Relaxed surfaces of PbGe4Hg10Te20 (I-4)

Miller indices refer to the conventional cell with roughly a = 13.9 Å, c = 12.3 Å. A slab's termination, or an adsorbate's site, needn't be the most stable one. Unless it was free, the lattice is the bulk crystal's, which may come from another functional.

A (120) slab (16 Ge, 40 Hg, 4 Pb and 80 Te atoms), relaxed in r2SCAN:
140
Lattice="12.4256 0 0 0 31.0167 0 0 0 27.4819" pbc="T T F"
Te 2.197 2.302 7.291
Te 2.134 8.5 7.382
Te 2.013 14.649 7.365
Te 4.028 16.552 7.353
Te 2.139 20.929 7.357
Te 2.198 27.099 7.414
Te 4.271 4.131 7.5
Te 4.214 10.326 7.569
Te 4.24 22.721 7.56
Te 4.281 28.917 7.589
Pb 6.358 14.956 8.779
Ge 6.232 2.629 8.933
Ge 6.196 21.151 8.905
Ge 6.229 8.862 8.972
Ge 6.251 27.407 8.994
Hg 3.367 0.111 9.094
Hg 3.318 6.282 9.122
Hg 3.326 18.608 9.133
Hg 3.28 12.471 9.164
Hg 3.36 24.848 9.206
Hg 0.609 2.764 9.557
Hg 0.466 9.069 9.56
Hg 0.599 21.392 9.622
Hg 0.611 27.62 9.643
Hg 0.531 15.199 9.658
Te 7.567 23.203 10.067
Te 7.569 4.666 10.155
Te 7.498 10.963 10.176
Te 7.765 17.204 10.185
Te 7.565 29.475 10.188
Te 10.653 7.652 10.273
Te 10.839 1.343 10.485
Te 10.878 19.89 10.494
Te 10.888 26.111 10.469
Te 10.826 13.694 10.551
Te 4.53 1.904 10.846
Te 4.518 20.417 10.844
Te 4.541 8.067 10.869
Te 4.456 14.271 10.891
Te 4.574 26.646 10.918
Te 1.836 4.747 11.029
Te 1.682 11.007 11.105
Te 1.718 17.208 11.123
Te 1.719 23.425 11.13
Te 1.684 29.739 11.057
Hg 9.096 21.753 11.938
Hg 9.03 3.131 12.017
Hg 9.091 9.445 11.965
Hg 9.129 15.609 12.044
Hg 9.106 27.941 11.984
Hg 6.116 6.048 12.138
Hg 6.151 18.45 12.119
Hg 6.193 24.598 12.088
Hg 6.031 30.844 12.115
Hg 6.058 12.31 12.188
Ge 12.279 0.106 12.299
Pb 12.233 6.307 12.337
Ge 12.314 12.448 12.324
Ge 12.334 18.658 12.302
Ge 12.316 24.867 12.29
Te 1.469 1.721 13.582
Te 1.539 14.032 13.595
Te 1.552 20.249 13.574
Te 1.532 26.429 13.599
Te 4.113 29.268 13.571
Te 1.727 8.039 13.661
Te 4.436 16.757 13.701
Te 4.398 22.984 13.716
Te 10.588 23.524 13.685
Te 10.604 29.745 13.716
Te 4.391 4.373 13.766
Te 4.375 10.594 13.797
Te 10.611 11.134 13.766
Te 10.649 17.361 13.781
Te 7.94 26.079 13.821
Te 7.682 1.38 13.9
Te 10.326 4.85 13.91
Te 7.745 7.689 13.883
Te 7.765 13.87 13.908
Te 7.752 20.086 13.887
Pb 6.02 27.811 15.145
Ge 6.066 2.995 15.183
Ge 6.103 9.251 15.192
Ge 6.121 15.46 15.18
Ge 6.101 21.67 15.158
Hg 12.271 21.808 15.294
Hg 12.329 28.07 15.344
Hg 12.244 3.274 15.367
Hg 12.406 9.521 15.394
Hg 12.364 15.668 15.363
Hg 2.917 18.509 15.438
Hg 2.893 6.178 15.498
Hg 2.883 12.365 15.544
Hg 2.878 24.674 15.517
Hg 2.817 30.987 15.465
Te 7.897 4.379 16.425
Te 7.932 10.693 16.352
Te 7.931 16.91 16.359
Te 7.895 23.111 16.377
Te 8.049 29.371 16.453
Te 10.743 1.198 16.636
Te 10.787 7.472 16.563
Te 10.731 13.701 16.638
Te 10.669 19.848 16.591
Te 10.754 26.052 16.613
Te 4.613 20.424 16.931
Te 4.626 1.759 16.997
Te 4.675 8.007 17.013
Te 4.665 14.229 16.988
Te 4.44 26.466 17.209
Te 1.352 4.643 17.294
Te 1.552 16.914 17.297
Te 1.286 23.155 17.305
Te 1.356 29.452 17.327
Te 1.355 10.916 17.415
Hg 6.824 6.499 17.839
Hg 6.744 18.92 17.824
Hg 6.822 0.338 17.925
Hg 6.812 12.726 17.86
Hg 6.679 25.049 17.922
Hg 9.573 9.27 18.276
Hg 9.539 15.511 18.349
Hg 9.493 21.648 18.318
Hg 9.579 2.991 18.388
Hg 9.531 27.837 18.36
Ge 0.019 0.473 18.549
Ge 0.038 6.712 18.488
Ge 0.016 25.256 18.51
Ge 12.409 12.967 18.577
Pb 0.145 19.162 18.702
Te 10.494 5.202 19.893
Te 10.453 11.397 19.922
Te 10.426 23.793 19.913
Te 10.484 29.987 19.981
Te 8.411 7.02 20.068
Te 8.352 13.19 20.125
Te 10.241 17.567 20.129
Te 8.226 19.469 20.117
Te 8.346 25.618 20.1
Te 8.41 0.799 20.191

A (001) slab (8 Ge, 20 Hg, 2 Pb and 40 Te atoms), relaxed in r2SCAN with the first 25 atoms held:
70
Lattice="13.8711 0 0 0 13.8711 0 0 0 26.9087" pbc="T T F"
Te 10.403 3.171 11.929
Te 3.468 10.7 11.929
Te 6.386 2.375 11.978
Te 0.767 5.145 11.993
Te 4.783 5.955 11.994
Te 9.088 7.916 11.994
Te 13.105 8.726 11.993
Te 7.485 11.496 11.978
Te 2.191 0.418 12.188
Te 11.68 13.453 12.188
Hg 9.743 5.522 13.423
Hg 4.128 8.349 13.423
Hg 6.936 0 13.454
Hg 1.414 2.808 13.486
Hg 12.457 11.063 13.486
Te 7.353 4.745 14.721
Te 6.518 9.126 14.721
Te 9.311 0.55 14.931
Te 12.89 2.153 14.914
Te 12.081 6.169 14.916
Te 1.79 7.702 14.916
Te 0.981 11.718 14.914
Te 4.56 13.321 14.931
Te 3.764 3.468 14.98
Te 10.107 10.403 14.98
Hg 11.159 1.575 8.372
Hg 2.712 12.296 8.372
Te 13.697 2.354 8.494
Te 0.174 11.517 8.494
Te 11.709 6.517 8.633
Te 2.162 7.354 8.633
Te 3.29 3.57 8.696
Te 7.886 4.804 8.669
Te 5.986 9.067 8.669
Te 10.581 10.301 8.696
Te 8.652 0.768 8.788
Te 5.219 13.103 8.788
Pb 0 0 10.33
Ge 8.331 2.925 10.323
Ge 2.783 5.508 10.329
Hg 6.936 6.936 10.273
Ge 11.088 8.363 10.329
Ge 5.54 10.946 10.323
Hg 4.111 1.577 10.434
Hg 12.414 4.463 10.351
Hg 1.457 9.408 10.351
Hg 9.76 12.294 10.434
Hg 8.482 2.871 16.469
Ge 12.361 4.101 16.546
Hg 2.74 5.587 16.539
Hg 11.131 8.284 16.539
Ge 1.51 9.77 16.546
Hg 5.389 11 16.469
Ge 4.033 1.393 16.585
Ge 9.838 12.478 16.585
Hg 0 0 16.679
Pb 6.936 6.936 16.716
Te 6.187 1.715 18.124
Te 7.684 12.156 18.124
Te 2.18 0.883 18.249
Te 10.49 3.636 18.234
Te 0.573 4.347 18.2
Te 13.298 9.524 18.2
Te 3.382 10.235 18.234
Te 11.691 12.988 18.249
Hg 0 6.936 18.458
Te 4.409 6.68 18.637
Te 9.462 7.191 18.637
Hg 5.292 4.175 18.653
Hg 8.579 9.696 18.653

A (100) slab (8 Ge, 20 Hg, 2 Pb and 40 Te atoms), relaxed in r2SCAN with the first 30 atoms held:
70
Lattice="12.4256 0 0 0 13.8711 0 0 0 28.8543" pbc="T T F"
Te 7.794 10.107 11.658
Te 1.581 10.7 11.659
Te 10.844 3.468 11.955
Ge 0.02 5.498 12.341
Hg 9.288 12.457 12.319
Hg 6.271 5.578 12.397
Te 10.795 7.485 12.751
Te 1.84 0.418 12.936
Te 7.859 0.981 12.974
Te 4.568 7.702 13.336
Hg 3.138 2.808 13.713
Ge 6.192 9.721 13.689
Hg 12.368 9.665 13.768
Te 4.566 11.718 14.146
Te 1.645 5.145 14.36
Te 7.843 4.56 14.577
Te 10.586 11.68 14.709
Pb 0 0 15.126
Hg 6.213 0 15.126
Hg 9.319 6.936 15.126
Te 10.586 2.191 15.544
Te 7.843 9.311 15.676
Te 1.645 8.726 15.893
Te 4.566 2.153 16.107
Hg 12.368 4.206 16.484
Hg 3.138 11.063 16.54
Ge 6.192 4.15 16.564
Te 4.568 6.169 16.917
Te 7.859 12.89 17.279
Te 1.84 13.453 17.317
Te 11.411 4.222 7.61
Te 1.541 11.6 7.573
Hg 1.178 0.325 7.91
Te 4.562 8.857 8.612
Te 1.192 2.9 8.682
Hg 11.944 6.75 8.761
Te 10.732 9.168 8.801
Te 7.801 1.749 8.858
Pb 5.473 6.009 8.861
Ge 12.416 10.982 9.589
Hg 9.147 4.006 9.68
Te 10.784 13.043 9.92
Hg 5.632 11.044 10.06
Te 4.481 13.525 10.111
Te 7.986 6.497 10.226
Te 1.722 6.022 10.435
Ge 6.29 1.35 10.887
Hg 12.381 1.309 11.037
Hg 3.116 8.469 11.002
Te 4.662 3.425 11.297
Te 10.808 6.385 17.547
Hg 6.126 8.363 17.753
Hg 9.292 1.325 17.909
Ge 0.046 8.408 17.96
Te 7.884 3.729 18.503
Te 1.673 3.166 18.652
Te 10.708 10.153 18.699
Hg 12.053 12.508 18.774
Te 4.615 10.512 18.969
Hg 2.812 5.696 19.18
Ge 6.22 12.598 19.315
Ge 11.812 3.38 19.908
Te 1.558 7.995 19.986
Te 4.515 0.54 20.097
Te 10.968 0.883 20.178
Hg 5.672 2.992 20.156
Te 7.351 6.843 20.162
Hg 7.369 9.405 20.981
Te 5.132 5.539 21.251
Te 7.732 12 21.361

A (103) slab (12 Ge, 30 Hg, 3 Pb and 60 Te atoms), relaxed in r2SCAN with the first 54 atoms held:
105
Lattice="13.8711 0 0 -6.9356 21.7144 0 0 0 29.0326" pbc="T T F"
Hg -1.414 21.235 11.441
Te 5.955 4.682 11.492
Hg 4.206 11.054 11.616
Te 10.7 5.961 11.806
Te -4.783 17.793 11.97
Ge 8.373 12.399 12.099
Te -0.767 18.568 12.203
Hg 0 2.202 12.275
Te 0.418 7.11 12.419
Hg -1.358 13.749 12.542
Te 5.145 8.531 12.64
Ge 2.785 15.01 12.836
Te 3.468 20.441 12.829
Hg 8.349 4.901 13.048
Te -6.386 21.218 13.01
Te 8.726 10 13.078
Hg 6.936 16.382 13.267
Te 4.745 1.439 13.369
Te 9.126 2.24 13.608
Te -0.418 11.309 13.673
Ge -2.785 17.765 13.659
Te 3.171 12.606 13.79
Hg 2.808 7.484 13.885
Hg 1.358 18.981 14.104
Te 7.916 13.848 14.229
Te -0.55 4.055 14.369
Ge 5.498 20.353 14.474
Te 3.468 4.804 14.644
Hg -2.808 10.193 14.694
Te -2.375 15.388 14.672
Hg 2.73 0.028 14.808
Te 2.375 16.442 14.987
Te 7.702 6.714 15.147
Pb 6.936 1.313 15.252
Te -2.153 7.49 15.378
Hg 5.522 12.811 15.41
Te 5.955 17.974 15.461
Hg 11.141 2.631 15.585
Te -3.171 19.252 15.775
Te 2.153 9.369 15.939
Ge 1.438 3.976 16.068
Te 6.169 10.145 16.172
Hg 0 15.493 16.244
Te 0.418 20.402 16.388
Hg 5.578 5.326 16.51
Te 12.081 0.108 16.609
Ge 9.721 6.587 16.805
Te -3.468 12.018 16.798
Te 1.79 1.577 17.047
Te 0.55 12.795 16.979
Hg -5.522 18.192 17.017
Hg 0 7.959 17.236
Te 4.745 14.73 17.338
Te -4.745 15.531 17.577
Te 0.749 1.933 7.385
Te 4.581 2.889 7.554
Te -0.737 5.12 8.275
Te 8.72 5.073 8.265
Hg -1.517 7.674 8.561
Te 3.618 7.163 8.806
Te 5.973 19.426 8.8
Hg 6.496 1.712 8.94
Hg 12.975 0.386 8.968
Ge 2.757 1.721 8.963
Te 7.761 7.549 8.98
Te -2.339 10.116 9.362
Te 2.29 10.394 9.501
Ge 10.965 4.531 9.687
Hg 1.515 12.893 10.082
Te -3.911 21.114 10.062
Te 8.012 0.045 10.277
Hg 1.724 5.745 10.281
Te 6.515 12.146 10.327
Ge 5.533 6.979 10.539
Te 11.338 2.126 10.708
Te -3.498 13.314 10.744
Hg 9.749 8.483 10.968
Hg 4.65 18.699 10.987
Te 2.382 3.175 11.154
Te 0.745 15.238 11.168
Pb -0.048 9.734 11.266
Te 4.788 15.887 11.433
Hg 2.954 20.288 17.41
Ge 4.105 9.354 17.648
Hg 4.316 2.253 17.704
Te 6.865 3.057 17.821
Te 10.169 4.241 17.778
Hg 8.252 10.625 18.007
Te 0.92 5.384 18.151
Ge -1.367 11.721 18.377
Te -0.425 17.462 18.432
Te 4.32 6.88 18.671
Hg 2.965 13.048 18.662
Te 9.487 8.097 19.007
Hg -2.372 15.523 18.972
Hg 6.901 7.438 19.085
Te 3.655 18.345 19.308
Te -0.867 9.49 19.455
Pb 6.761 14.921 19.517
Ge 1.738 16.79 19.634
Te 3.644 10.632 19.816
Te 7.11 11.936 20.324
Hg 9.654 12.626 20.62
Te -1.611 13.304 20.55
Te 2.011 14.764 20.978
